Relaxed structures: KMnCl3

Biaxial strain was applied to KMnCl3 in the (111) plane. Positive strain is tensile. The atoms and the rest of the lattice relaxed, so that the only stress is the imposed one.

KMnCl3 (Pm-3m), spin-polarized, unstable to distortion according to a learned potential, relaxed in HSE06 (our DFT code):
{"group": "Pm-3m", "cell": {"a": 5.04}, "sites": [["Cl", "3c", 0, 0.5, 0.5], ["K", "1a", 0, 0, 0], ["Mn", "1b", 0.5, 0.5, 0.5]]}

KMnCl3 (Pm-3m), spin-polarized, unstable to distortion according to a learned potential, relaxed in PBEsol (GPAW):
{"group": "Pm-3m", "cell": {"a": 4.922}, "sites": [["Cl", "3c", 0, 0.5, 0.5], ["K", "1a", 0, 0, 0], ["Mn", "1b", 0.5, 0.5, 0.5]]}

KMnCl3 (Pm-3m), spin-polarized, unstable to distortion according to a learned potential, relaxed in r2SCAN (our DFT code):
{"group": "Pm-3m", "cell": {"a": 4.998}, "sites": [["Cl", "3c", 0, 0.5, 0.5], ["K", "1a", 0, 0, 0], ["Mn", "1b", 0.5, 0.5, 0.5]]}

KMnCl3 (Pm-3m), spin-polarized, unstable to distortion according to a learned potential, relaxed in PBEsol+U (our DFT code):
{"group": "Pm-3m", "cell": {"a": 5.009}, "sites": [["Cl", "3c", 0, 0.5, 0.5], ["K", "1a", 0, 0, 0], ["Mn", "1b", 0.5, 0.5, 0.5]]}

KMnCl3 (Pm-3m), spin-polarized, unstable to distortion according to a learned potential, relaxed in r2SCAN+rVV10 (our DFT code):
{"group": "Pm-3m", "cell": {"a": 4.964}, "sites": [["Cl", "3c", 0, 0.5, 0.5], ["K", "1a", 0, 0, 0], ["Mn", "1b", 0.5, 0.5, 0.5]]}

KMnCl3 (Pm-3m), spin-polarized, unstable to distortion according to a learned potential, relaxed in HISS (our DFT code):
{"group": "Pm-3m", "cell": {"a": 5.032}, "sites": [["Cl", "3c", 0, 0.5, 0.5], ["K", "1a", 0, 0, 0], ["Mn", "1b", 0.5, 0.5, 0.5]]}

KMnCl3 (Pm-3m), -1% biaxial strain in the (111) plane, spin-polarized, relaxed in HSE06 (our DFT code):
{"group": "R-3m", "cell": {"a": 7.057, "c": 8.807}, "sites": [["Cl", "9e", 0, 0.5, 0], ["K", "3a", 0, 0, 0], ["Mn", "3b", 0, 0, 0.5]]}

KMnCl3 (Pm-3m), -1% biaxial strain in the (111) plane, spin-polarized, relaxed in PBEsol (GPAW):
{"group": "R-3m", "cell": {"a": 6.891, "c": 8.603}, "sites": [["Cl", "9e", 0, 0.5, 0], ["K", "3a", 0, 0, 0], ["Mn", "3b", 0, 0, 0.5]]}

KMnCl3 (Pm-3m), -1% biaxial strain in the (111) plane, spin-polarized, relaxed in r2SCAN (our DFT code):
{"group": "R-3m", "cell": {"a": 6.998, "c": 8.731}, "sites": [["Cl", "9e", 0, 0.5, 0], ["K", "3a", 0, 0, 0], ["Mn", "3b", 0, 0, 0.5]]}

KMnCl3 (Pm-3m), -1% biaxial strain in the (111) plane, spin-polarized, relaxed in PBEsol+U (our DFT code):
{"group": "R-3m", "cell": {"a": 7.013, "c": 8.76}, "sites": [["Cl", "9e", 0, 0.5, 0], ["K", "3a", 0, 0, 0], ["Mn", "3b", 0, 0, 0.5]]}

KMnCl3 (Pm-3m), -1% biaxial strain in the (111) plane, spin-polarized, relaxed in r2SCAN+rVV10 (our DFT code):
{"group": "R-3m", "cell": {"a": 6.95, "c": 8.674}, "sites": [["Cl", "9e", 0, 0.5, 0], ["K", "3a", 0, 0, 0], ["Mn", "3b", 0, 0, 0.5]]}

KMnCl3 (Pm-3m), -1% biaxial strain in the (111) plane, spin-polarized, relaxed in HISS (our DFT code):
{"group": "R-3m", "cell": {"a": 7.044, "c": 8.795}, "sites": [["Cl", "9e", 0, 0.5, 0], ["K", "3a", 0, 0, 0], ["Mn", "3b", 0, 0, 0.5]]}

KMnCl3 (Pm-3m), -2% biaxial strain in the (111) plane, spin-polarized, relaxed in HSE06 (our DFT code):
{"group": "R-3m", "cell": {"a": 6.985, "c": 8.885}, "sites": [["Cl", "9e", 0, 0.5, 0], ["K", "3a", 0, 0, 0], ["Mn", "3b", 0, 0, 0.5]]}

KMnCl3 (Pm-3m), -2% biaxial strain in the (111) plane, spin-polarized, relaxed in PBEsol (GPAW):
{"group": "R-3m", "cell": {"a": 6.821, "c": 8.685}, "sites": [["Cl", "9e", 0, 0.5, 0], ["K", "3a", 0, 0, 0], ["Mn", "3b", 0, 0, 0.5]]}

KMnCl3 (Pm-3m), -2% biaxial strain in the (111) plane, spin-polarized, relaxed in r2SCAN (our DFT code):
{"group": "R-3m", "cell": {"a": 6.928, "c": 8.808}, "sites": [["Cl", "9e", 0, 0.5, 0], ["K", "3a", 0, 0, 0], ["Mn", "3b", 0, 0, 0.5]]}

KMnCl3 (Pm-3m), -2% biaxial strain in the (111) plane, spin-polarized, relaxed in PBEsol+U (our DFT code):
{"group": "R-3m", "cell": {"a": 6.943, "c": 8.846}, "sites": [["Cl", "9e", 0, 0.5, 0], ["K", "3a", 0, 0, 0], ["Mn", "3b", 0, 0, 0.5]]}

KMnCl3 (Pm-3m), -2% biaxial strain in the (111) plane, spin-polarized, relaxed in r2SCAN+rVV10 (our DFT code):
{"group": "R-3m", "cell": {"a": 6.88, "c": 8.751}, "sites": [["Cl", "9e", 0, 0.5, 0], ["K", "3a", 0, 0, 0], ["Mn", "3b", 0, 0, 0.5]]}

KMnCl3 (Pm-3m), -2% biaxial strain in the (111) plane, spin-polarized, relaxed in HISS (our DFT code):
{"group": "R-3m", "cell": {"a": 6.973, "c": 8.876}, "sites": [["Cl", "9e", 0, 0.5, 0], ["K", "3a", 0, 0, 0], ["Mn", "3b", 0, 0, 0.5]]}

KMnCl3 (Pm-3m), -3% biaxial strain in the (111) plane, spin-polarized, relaxed in HSE06 (our DFT code):
{"group": "R-3m", "cell": {"a": 6.914, "c": 8.966}, "sites": [["Cl", "9e", 0, 0.5, 0], ["K", "3a", 0, 0, 0], ["Mn", "3b", 0, 0, 0.5]]}

KMnCl3 (Pm-3m), -3% biaxial strain in the (111) plane, spin-polarized, relaxed in PBEsol (GPAW):
{"group": "R-3m", "cell": {"a": 6.751, "c": 8.767}, "sites": [["Cl", "9e", 0, 0.5, 0], ["K", "3a", 0, 0, 0], ["Mn", "3b", 0, 0, 0.5]]}

KMnCl3 (Pm-3m), -3% biaxial strain in the (111) plane, spin-polarized, relaxed in r2SCAN (our DFT code):
{"group": "R-3m", "cell": {"a": 6.857, "c": 8.886}, "sites": [["Cl", "9e", 0, 0.5, 0], ["K", "3a", 0, 0, 0], ["Mn", "3b", 0, 0, 0.5]]}

KMnCl3 (Pm-3m), -3% biaxial strain in the (111) plane, spin-polarized, relaxed in PBEsol+U (our DFT code):
{"group": "R-3m", "cell": {"a": 6.872, "c": 8.933}, "sites": [["Cl", "9e", 0, 0.5, 0], ["K", "3a", 0, 0, 0], ["Mn", "3b", 0, 0, 0.5]]}

KMnCl3 (Pm-3m), -3% biaxial strain in the (111) plane, spin-polarized, relaxed in r2SCAN+rVV10 (our DFT code):
{"group": "R-3m", "cell": {"a": 6.81, "c": 8.83}, "sites": [["Cl", "9e", 0, 0.5, 0], ["K", "3a", 0, 0, 0], ["Mn", "3b", 0, 0, 0.5]]}

KMnCl3 (Pm-3m), -3% biaxial strain in the (111) plane, spin-polarized, relaxed in HISS (our DFT code):
{"group": "R-3m", "cell": {"a": 6.902, "c": 8.959}, "sites": [["Cl", "9e", 0, 0.5, 0], ["K", "3a", 0, 0, 0], ["Mn", "3b", 0, 0, 0.5]]}

KMnCl3 (Pm-3m), -3% biaxial strain in the (111) plane, other dimensions held, spin-polarized, relaxed in HSE06 (our DFT code):
{"group": "R-3m", "cell": {"a": 6.914, "c": 8.73}, "sites": [["Cl", "9e", 0, 0.5, 0], ["K", "3a", 0, 0, 0], ["Mn", "3b", 0, 0, 0.5]]}

KMnCl3 (Pm-3m), -3% biaxial strain in the (111) plane, other dimensions held, spin-polarized, relaxed in PBEsol (GPAW):
{"group": "R-3m", "cell": {"a": 6.751, "c": 8.524}, "sites": [["Cl", "9e", 0, 0.5, 0], ["K", "3a", 0, 0, 0], ["Mn", "3b", 0, 0, 0.5]]}

KMnCl3 (Pm-3m), -3% biaxial strain in the (111) plane, other dimensions held, spin-polarized, relaxed in r2SCAN (our DFT code):
{"group": "R-3m", "cell": {"a": 6.857, "c": 8.658}, "sites": [["Cl", "9e", 0, 0.5, 0], ["K", "3a", 0, 0, 0], ["Mn", "3b", 0, 0, 0.5]]}

KMnCl3 (Pm-3m), -3% biaxial strain in the (111) plane, other dimensions held, spin-polarized, relaxed in PBEsol+U (our DFT code):
{"group": "R-3m", "cell": {"a": 6.872, "c": 8.677}, "sites": [["Cl", "9e", 0, 0.5, 0], ["K", "3a", 0, 0, 0], ["Mn", "3b", 0, 0, 0.5]]}

KMnCl3 (Pm-3m), -3% biaxial strain in the (111) plane, other dimensions held, spin-polarized, relaxed in r2SCAN+rVV10 (our DFT code):
{"group": "R-3m", "cell": {"a": 6.81, "c": 8.598}, "sites": [["Cl", "9e", 0, 0.5, 0], ["K", "3a", 0, 0, 0], ["Mn", "3b", 0, 0, 0.5]]}

KMnCl3 (Pm-3m), -3% biaxial strain in the (111) plane, other dimensions held, spin-polarized, relaxed in HISS (our DFT code):
{"group": "R-3m", "cell": {"a": 6.902, "c": 8.715}, "sites": [["Cl", "9e", 0, 0.5, 0], ["K", "3a", 0, 0, 0], ["Mn", "3b", 0, 0, 0.5]]}
